Relaxed structures from a DFT study of interstitial H at the 90° Shockley partial in Ge (Fd-3m)

They can include metastable forms and reference structures, such as a clean host or a free molecule. Learned potentials proposed many of the starting structures, and made any amorphous part.

The defect in the dipole's cell (Ge576H, charge +1), relaxed in r2SCAN:
577
Lattice="19.6782 -19.7375 0.0104 21.9969 19.7375 -0.0297 0 0 16.0607" pbc="T T T"
Ge 20.506 -16.855 0.015
Ge 22.787 -16.018 0.013
Ge 15.737 -13.565 0.012
Ge 22.696 -13.561 0.009
Ge 18.054 -12.741 0.013
Ge 24.974 -12.696 0.007
Ge 11.015 -10.282 0.016
Ge 18.016 -10.276 0.01
Ge 24.947 -10.253 0.003
Ge 20.337 -9.465 0.007
Ge 20.354 -7.007 0.008
Ge 27.271 -6.997 -0.005
Ge 15.731 -6.159 0.002
Ge 22.677 -6.202 0.004
Ge 29.579 -6.202 0.017
Ge 8.612 -6.142 0.009
Ge 22.741 -3.751 0.005
Ge 29.626 -3.757 0.027
Ge 8.526 -3.666 -0.002
Ge 15.827 -3.69 0.003
Ge 25.078 -2.985 0
Ge 3.829 -2.876 0.021
Ge 18.199 -2.881 0.002
Ge 18.504 -0.428 0.01
Ge 1.129 0.415 0.031
Ge 20.834 0.423 -0.009
Ge 35.532 2.821 0.002
Ge 7.673 2.917 -0.005
Ge 21.143 2.874 0.002
Ge 14.355 3.02 0.016
Ge 30.684 3.636 0.041
Ge 23.489 3.709 0.001
Ge 37.833 3.708 -0.005
Ge 16.658 3.766 0.003
Ge 30.673 6.128 0.015
Ge 16.72 6.202 0.006
Ge 23.608 6.171 -0.001
Ge 19.025 7.008 -0.001
Ge 25.951 6.978 0.001
Ge 33.019 6.955 -0.011
Ge 25.983 9.448 -0.002
Ge 12.16 9.457 -0.014
Ge 19.047 9.455 0.001
Ge 14.459 10.253 0.023
Ge 21.35 10.283 -0.007
Ge 28.316 10.263 0.009
Ge 21.315 12.74 -0.009
Ge 28.289 12.742 -0.005
Ge 16.722 13.505 -0.016
Ge 23.619 13.565 -0.011
Ge 23.523 16.025 -0.013
Ge 18.897 16.834 -0.016
Ge 3.494 -0.413 0.082
Ge 7.948 0.449 0.072
Ge 14.436 12.685 0.057
Ge 31.932 -2.987 0.152
Ge 13.92 0.643 0.275
Ge 32.497 -0.646 0.678
Ge 11.601 0.65 1.305
Ge 34.806 -0.632 1.72
Ge 11.042 3.002 1.841
Ge 12.197 -6.081 1.944
Ge 12.23 -3.577 1.875
Ge 8.716 7.066 1.937
Ge 17.05 -16.854 2.022
Ge 19.343 -16.015 2.024
Ge 19.236 -13.558 2.018
Ge 26.125 -13.528 1.999
Ge 14.511 -12.792 2.019
Ge 21.539 -12.734 2.015
Ge 14.502 -10.296 2.011
Ge 21.502 -10.277 2.012
Ge 28.378 -10.25 1.983
Ge 16.841 -9.466 2.02
Ge 30.691 -9.497 2.002
Ge 9.841 -9.432 2.026
Ge 23.807 -9.445 2.013
Ge 30.686 -7.079 2.01
Ge 16.869 -6.986 2.023
Ge 23.831 -6.994 2.013
Ge 9.843 -6.923 2.013
Ge 19.213 -6.178 2.019
Ge 26.145 -6.179 2.004
Ge 5.033 -3.687 2.034
Ge 19.309 -3.71 2.024
Ge 26.233 -3.724 2.02
Ge 35.228 -3.021 2.009
Ge 21.656 -2.888 2.019
Ge 28.551 -2.926 2.033
Ge 7.354 -2.826 2.043
Ge 14.674 -2.817 1.988
Ge 28.859 -0.466 2
Ge 21.907 -0.429 2.007
Ge 17.482 0.425 2.041
Ge 24.265 0.432 2.015
Ge 39.372 0.42 1.987
Ge 4.264 2.886 2.014
Ge 17.714 2.881 2.016
Ge 24.66 2.876 1.989
Ge 34.189 3.539 2.002
Ge 27.067 3.647 1.996
Ge 20.036 3.708 2.013
Ge 6.509 3.768 1.98
Ge 13.271 3.898 1.997
Ge 27.132 6.133 1.994
Ge 34.167 6.06 1.994
Ge 20.144 6.165 2.007
Ge 13.299 6.303 2.01
Ge 29.496 6.929 2.04
Ge 15.608 7.034 2.014
Ge 22.463 6.997 2.006
Ge 29.508 9.434 2.016
Ge 15.612 9.461 2.025
Ge 22.499 9.459 2.004
Ge 17.904 10.28 2.009
Ge 24.821 10.282 2.002
Ge 17.866 12.724 2.007
Ge 24.795 12.749 2
Ge 20.153 13.555 2
Ge 27.115 13.582 2.003
Ge 20.053 16.005 1.992
Ge 22.331 16.847 1.992
Ge 22.019 19.309 2.002
Ge 32.973 -6.284 2.102
Ge 15.17 -0.385 2.086
Ge 4.669 0.435 2.088
Ge 31.733 2.773 2.122
Ge 32.962 -3.86 2.161
Ge 7.083 -0.355 2.197
Ge 31.149 0.357 2.438
Ge 11.737 -0.356 3.608
Ge 35.765 0.353 3.825
Ge 11.128 -2.764 3.91
Ge 38.179 -0.439 3.935
Ge 27.662 0.4 3.935
Ge 9.886 3.854 3.862
Ge 9.873 6.277 3.921
Ge 20.515 -16.851 4.031
Ge 22.793 -16.011 4.032
Ge 15.731 -13.583 4.022
Ge 22.691 -13.561 4.024
Ge 18.051 -12.751 4.024
Ge 24.978 -12.731 4.017
Ge 11.008 -10.3 4.029
Ge 18.021 -10.285 4.022
Ge 24.939 -10.288 4.016
Ge 20.343 -9.464 4.02
Ge 27.231 -9.471 3.998
Ge 13.336 -9.428 4.01
Ge 20.373 -7.003 4.02
Ge 27.234 -7.044 4.012
Ge 13.348 -6.923 3.986
Ge 29.543 -6.311 4.012
Ge 22.693 -6.174 4.018
Ge 8.682 -6.054 4.031
Ge 15.71 -6.132 4.029
Ge 29.568 -3.905 4.028
Ge 36.338 -3.774 4.044
Ge 15.78 -3.651 4.036
Ge 22.792 -3.717 4.018
Ge 8.668 -3.533 4.024
Ge 3.799 -2.887 4.031
Ge 18.172 -2.866 4.034
Ge 25.114 -2.894 4.016
Ge 3.475 -0.423 4.037
Ge 25.354 -0.441 4.003
Ge 1.15 0.424 4.011
Ge 28.177 2.825 4.043
Ge 35.495 2.824 3.982
Ge 14.291 2.909 3.982
Ge 21.163 2.873 4.014
Ge 7.621 3.017 4.014
Ge 16.604 3.712 4.019
Ge 23.516 3.703 4.007
Ge 37.816 3.686 3.99
Ge 16.698 6.165 4.02
Ge 23.622 6.171 4.007
Ge 33.004 6.928 4.012
Ge 19.007 6.984 4.014
Ge 25.968 6.982 4.002
Ge 12.16 7.071 4.015
Ge 19.036 9.436 4.011
Ge 12.153 9.49 4.022
Ge 26.003 9.463 4.003
Ge 14.467 10.243 4.041
Ge 21.339 10.271 4.012
Ge 28.341 10.299 4.014
Ge 21.306 12.728 4.008
Ge 28.337 12.795 4.005
Ge 16.72 13.522 4.025
Ge 23.608 13.554 4.005
Ge 23.503 16.011 3.999
Ge 18.903 16.847 3.998
Ge 18.479 -0.412 4.093
Ge 14.03 0.447 4.065
Ge 20.844 0.42 4.054
Ge 30.649 6.087 4.082
Ge 14.451 12.664 4.076
Ge 31.8 -3.009 4.179
Ge 30.621 3.583 4.153
Ge 8.048 0.628 4.3
Ge 31.248 -0.658 4.735
Ge 10.357 0.64 5.343
Ge 28.918 -0.645 5.745
Ge 34.899 -0.454 5.949
Ge 39.351 0.41 5.942
Ge 10.921 2.982 5.871
Ge 17.021 -16.864 6.033
Ge 19.323 -16.029 6.037
Ge 19.225 -13.569 6.035
Ge 26.123 -13.512 6.039
Ge 14.556 -12.74 6.028
Ge 21.53 -12.744 6.033
Ge 14.527 -10.262 6.014
Ge 21.492 -10.288 6.031
Ge 28.385 -10.261 6.001
Ge 23.796 -9.462 6.023
Ge 30.684 -9.463 6.037
Ge 9.838 -9.441 6.038
Ge 16.861 -9.448 6.026
Ge 16.889 -6.979 6.023
Ge 23.815 -7.014 6.026
Ge 30.68 -7.042 6.045
Ge 9.842 -6.936 6.035
Ge 19.23 -6.17 6.026
Ge 26.12 -6.21 6.019
Ge 12.19 -6.09 6.011
Ge 26.182 -3.774 6.026
Ge 5.014 -3.709 6.028
Ge 19.336 -3.708 6.025
Ge 12.217 -3.588 5.986
Ge 28.483 -3.022 6.007
Ge 21.683 -2.876 6.026
Ge 35.171 -2.922 6.027
Ge 7.316 -2.822 6.02
Ge 21.982 -0.425 6.037
Ge 24.317 0.425 6.023
Ge 4.271 2.899 6.028
Ge 17.703 2.874 6.029
Ge 24.638 2.877 6.024
Ge 13.231 3.744 5.998
Ge 20.036 3.7 6.021
Ge 27.009 3.692 6.024
Ge 34.321 3.668 6.026
Ge 6.521 3.791 6.043
Ge 34.234 6.143 6.015
Ge 13.266 6.189 6.007
Ge 20.142 6.161 6.02
Ge 27.113 6.161 6.022
Ge 8.732 7.045 5.956
Ge 15.573 6.989 6.028
Ge 22.467 6.985 6.017
Ge 15.595 9.428 6.044
Ge 22.499 9.448 6.016
Ge 29.498 9.456 6.03
Ge 17.895 10.247 6.02
Ge 24.821 10.266 6.013
Ge 17.87 12.689 6.016
Ge 24.789 12.734 6.009
Ge 20.149 13.556 6.014
Ge 27.107 13.563 6.012
Ge 20.059 16.013 6.01
Ge 22.34 16.852 6.008
Ge 22.039 19.318 5.982
Ge 32.979 -6.27 6.087
Ge 32.955 -3.849 6.139
Ge 14.627 -2.815 6.07
Ge 6.802 -0.384 6.129
Ge 4.499 0.432 6.068
Ge 17.309 0.431 6.102
Ge 31.999 2.802 6.141
Ge 29.467 6.968 6.054
Ge 14.885 -0.347 6.205
Ge 32.625 0.391 6.437
Ge 10.226 -0.39 7.62
Ge 27.944 0.348 7.848
Ge 10.848 -2.802 7.916
Ge 36.043 0.381 7.924
Ge 9.889 3.842 7.911
Ge 20.507 -16.856 8.045
Ge 22.787 -16.018 8.044
Ge 15.738 -13.564 8.042
Ge 22.696 -13.561 8.04
Ge 18.056 -12.737 8.044
Ge 24.975 -12.695 8.037
Ge 11.009 -10.294 8.046
Ge 18.022 -10.27 8.04
Ge 24.948 -10.253 8.034
Ge 13.346 -9.453 8.024
Ge 20.344 -9.452 8.038
Ge 27.249 -9.436 8.009
Ge 13.376 -6.965 8.001
Ge 20.373 -6.99 8.039
Ge 27.27 -6.996 8.026
Ge 15.73 -6.16 8.033
Ge 22.697 -6.167 8.034
Ge 29.575 -6.193 8.047
Ge 8.611 -6.143 8.04
Ge 36.325 -3.797 8.009
Ge 8.526 -3.667 8.029
Ge 15.83 -3.69 8.033
Ge 22.802 -3.706 8.035
Ge 18.202 -2.88 8.033
Ge 25.133 -2.879 8.027
Ge 18.519 -0.428 8.04
Ge 25.52 -0.436 7.962
Ge 38.346 -0.436 7.985
Ge 20.855 0.418 8.022
Ge 28.214 2.815 7.985
Ge 35.531 2.82 8.033
Ge 7.673 2.917 8.025
Ge 21.152 2.871 8.032
Ge 14.356 3.02 8.046
Ge 23.499 3.704 8.031
Ge 37.832 3.708 8.026
Ge 16.66 3.766 8.033
Ge 30.654 6.093 8.043
Ge 16.72 6.202 8.036
Ge 23.61 6.165 8.03
Ge 9.865 6.263 7.965
Ge 33.002 6.938 8.019
Ge 12.163 7.037 8.009
Ge 19.026 7.008 8.029
Ge 25.951 6.978 8.031
Ge 25.983 9.447 8.028
Ge 12.159 9.458 8.017
Ge 19.047 9.455 8.031
Ge 21.351 10.282 8.024
Ge 28.316 10.263 8.04
Ge 21.315 12.739 8.021
Ge 28.289 12.741 8.026
Ge 16.721 13.506 8.014
Ge 23.619 13.565 8.019
Ge 23.523 16.025 8.017
Ge 18.896 16.834 8.014
Ge 29.613 -3.746 8.055
Ge 3.828 -2.876 8.051
Ge 3.494 -0.413 8.112
Ge 1.128 0.415 8.062
Ge 7.948 0.449 8.102
Ge 30.626 3.59 8.068
Ge 14.459 10.252 8.052
Ge 14.435 12.683 8.084
Ge 31.924 -2.987 8.18
Ge 13.917 0.644 8.305
Ge 32.492 -0.647 8.704
Ge 11.599 0.65 9.335
Ge 34.797 -0.632 9.754
Ge 12.229 -3.577 9.905
Ge 11.041 3.003 9.871
Ge 19.237 -13.557 10.048
Ge 26.125 -13.528 10.029
Ge 14.509 -12.793 10.048
Ge 21.539 -12.733 10.045
Ge 14.503 -10.297 10.04
Ge 21.504 -10.276 10.041
Ge 28.377 -10.25 10.013
Ge 16.841 -9.464 10.05
Ge 30.69 -9.495 10.033
Ge 23.807 -9.442 10.043
Ge 30.683 -7.075 10.039
Ge 23.834 -6.991 10.04
Ge 9.842 -6.925 10.042
Ge 19.218 -6.172 10.047
Ge 26.143 -6.173 10.034
Ge 12.196 -6.082 9.973
Ge 26.239 -3.72 10.033
Ge 35.226 -3.021 10.038
Ge 21.671 -2.877 10.038
Ge 14.672 -2.817 10.016
Ge 21.966 -0.423 10.022
Ge 28.811 -0.448 9.987
Ge 24.342 0.409 9.97
Ge 39.37 0.42 10.016
Ge 4.265 2.886 10.045
Ge 17.717 2.882 10.046
Ge 24.661 2.861 10.024
Ge 34.181 3.535 10.029
Ge 20.04 3.707 10.04
Ge 27.054 3.651 10.014
Ge 6.509 3.768 10.01
Ge 13.271 3.899 10.027
Ge 27.131 6.133 10.026
Ge 34.164 6.056 10.022
Ge 20.145 6.164 10.037
Ge 13.298 6.303 10.04
Ge 15.608 7.035 10.044
Ge 22.465 6.996 10.035
Ge 8.716 7.066 9.968
Ge 29.508 9.43 10.044
Ge 22.5 9.458 10.035
Ge 17.904 10.28 10.038
Ge 24.821 10.281 10.033
Ge 17.866 12.724 10.036
Ge 24.795 12.748 10.031
Ge 20.153 13.555 10.03
Ge 27.115 13.582 10.033
Ge 20.052 16.005 10.021
Ge 22.33 16.847 10.022
Ge 22.018 19.309 10.032
Ge 17.051 -16.854 10.051
Ge 19.344 -16.014 10.054
Ge 9.84 -9.435 10.055
Ge 16.873 -6.984 10.052
Ge 32.973 -6.289 10.129
Ge 5.032 -3.687 10.065
Ge 19.322 -3.705 10.051
Ge 28.549 -2.91 10.072
Ge 7.354 -2.826 10.073
Ge 15.169 -0.386 10.113
Ge 4.669 0.435 10.118
Ge 17.48 0.426 10.062
Ge 31.722 2.768 10.139
Ge 29.494 6.925 10.067
Ge 15.612 9.461 10.055
Ge 32.964 -3.868 10.182
Ge 7.083 -0.355 10.227
Ge 31.109 0.361 10.424
Ge 11.737 -0.356 11.637
Ge 11.127 -2.764 11.94
Ge 35.764 0.353 11.856
Ge 9.886 3.854 11.892
Ge 15.731 -13.583 12.05
Ge 24.979 -12.73 12.047
Ge 24.94 -10.287 12.045
Ge 20.344 -9.463 12.049
Ge 27.232 -9.469 12.029
Ge 13.336 -9.428 12.039
Ge 20.373 -7.002 12.048
Ge 27.235 -7.042 12.039
Ge 13.348 -6.923 12.015
Ge 29.544 -6.307 12.044
Ge 22.694 -6.173 12.046
Ge 22.794 -3.716 12.04
Ge 25.117 -2.893 12.033
Ge 25.361 -0.441 12.01
Ge 38.178 -0.439 11.965
Ge 1.15 0.425 12.04
Ge 20.844 0.42 12.046
Ge 27.672 0.401 11.97
Ge 35.496 2.825 12.007
Ge 14.291 2.909 12.011
Ge 21.163 2.873 12.046
Ge 7.621 3.017 12.044
Ge 16.603 3.713 12.047
Ge 23.516 3.702 12.031
Ge 37.817 3.686 12.018
Ge 23.622 6.17 12.037
Ge 9.873 6.277 11.952
Ge 33.004 6.928 12.041
Ge 19.007 6.985 12.042
Ge 25.968 6.983 12.03
Ge 12.16 7.071 12.044
Ge 19.036 9.436 12.041
Ge 26.003 9.463 12.035
Ge 21.339 10.271 12.042
Ge 28.341 10.298 12.043
Ge 21.306 12.728 12.039
Ge 28.337 12.795 12.035
Ge 23.608 13.554 12.036
Ge 23.503 16.011 12.029
Ge 18.903 16.847 12.028
Ge 20.515 -16.851 12.061
Ge 22.793 -16.01 12.062
Ge 22.692 -13.56 12.053
Ge 18.051 -12.751 12.053
Ge 11.008 -10.3 12.057
Ge 18.022 -10.284 12.051
Ge 8.682 -6.054 12.061
Ge 15.71 -6.132 12.056
Ge 29.571 -3.9 12.057
Ge 36.337 -3.773 12.073
Ge 15.78 -3.651 12.063
Ge 8.668 -3.533 12.054
Ge 3.799 -2.887 12.061
Ge 18.173 -2.866 12.056
Ge 3.476 -0.423 12.067
Ge 18.479 -0.413 12.111
Ge 14.03 0.447 12.092
Ge 28.178 2.827 12.057
Ge 30.65 6.087 12.109
Ge 16.697 6.166 12.05
Ge 12.153 9.49 12.051
Ge 14.467 10.243 12.071
Ge 14.451 12.664 12.105
Ge 16.72 13.522 12.054
Ge 31.812 -3.023 12.203
Ge 30.621 3.583 12.176
Ge 8.048 0.628 12.331
Ge 31.302 -0.66 12.704
Ge 10.357 0.64 13.373
Ge 29.003 -0.663 13.707
Ge 10.921 2.982 13.901
Ge 14.527 -10.262 14.044
Ge 28.386 -10.26 14.031
Ge 26.125 -6.208 14.048
Ge 12.191 -6.09 14.04
Ge 26.186 -3.768 14.04
Ge 12.217 -3.587 14.015
Ge 21.671 -2.887 14.045
Ge 34.905 -0.451 13.984
Ge 24.248 0.447 13.98
Ge 39.353 0.41 13.971
Ge 13.231 3.743 14.028
Ge 20.032 3.7 14.048
Ge 27.018 3.692 14.039
Ge 34.237 6.146 14.043
Ge 13.266 6.188 14.036
Ge 8.732 7.045 13.987
Ge 22.465 6.986 14.045
Ge 22.499 9.449 14.046
Ge 24.821 10.267 14.044
Ge 17.87 12.689 14.046
Ge 24.789 12.735 14.04
Ge 20.149 13.556 14.044
Ge 27.107 13.562 14.041
Ge 20.059 16.014 14.04
Ge 22.34 16.852 14.038
Ge 22.04 19.319 14.011
Ge 17.021 -16.864 14.062
Ge 19.323 -16.029 14.066
Ge 19.225 -13.569 14.064
Ge 26.123 -13.512 14.069
Ge 14.558 -12.74 14.057
Ge 21.53 -12.744 14.062
Ge 21.492 -10.287 14.06
Ge 23.798 -9.462 14.052
Ge 30.685 -9.464 14.067
Ge 9.84 -9.44 14.067
Ge 16.86 -9.45 14.055
Ge 16.885 -6.981 14.052
Ge 23.816 -7.013 14.054
Ge 30.683 -7.044 14.073
Ge 9.842 -6.935 14.064
Ge 32.981 -6.271 14.118
Ge 19.226 -6.175 14.053
Ge 5.015 -3.709 14.058
Ge 19.324 -3.714 14.051
Ge 28.495 -3.021 14.052
Ge 35.176 -2.92 14.059
Ge 7.316 -2.822 14.05
Ge 14.628 -2.815 14.098
Ge 21.927 -0.431 14.052
Ge 4.5 0.432 14.098
Ge 17.309 0.431 14.124
Ge 4.271 2.899 14.059
Ge 17.7 2.874 14.058
Ge 24.636 2.89 14.06
Ge 34.33 3.669 14.051
Ge 6.521 3.792 14.073
Ge 20.141 6.162 14.05
Ge 27.112 6.165 14.053
Ge 15.573 6.989 14.059
Ge 29.47 6.97 14.081
Ge 15.594 9.429 14.075
Ge 29.499 9.458 14.059
Ge 17.895 10.247 14.05
Ge 32.962 -3.849 14.17
Ge 6.802 -0.384 14.159
Ge 14.885 -0.347 14.233
Ge 32.009 2.808 14.159
Ge 32.625 0.392 14.46
Ge 10.226 -0.389 15.651
H 26.743 -0.045 15.813
Ge 10.849 -2.801 15.947
Ge 28.393 0.454 15.858
Ge 9.889 3.841 15.942
Ge 27.249 -9.438 16.039
Ge 13.377 -6.961 16.031
Ge 36.326 -3.798 16.041
Ge 25.109 -0.55 16.008
Ge 38.351 -0.436 16.016
Ge 36.05 0.384 15.955
Ge 28.277 2.908 16.011
Ge 9.865 6.263 15.996
Ge 12.164 7.036 16.039
Ge 13.351 -9.448 16.055
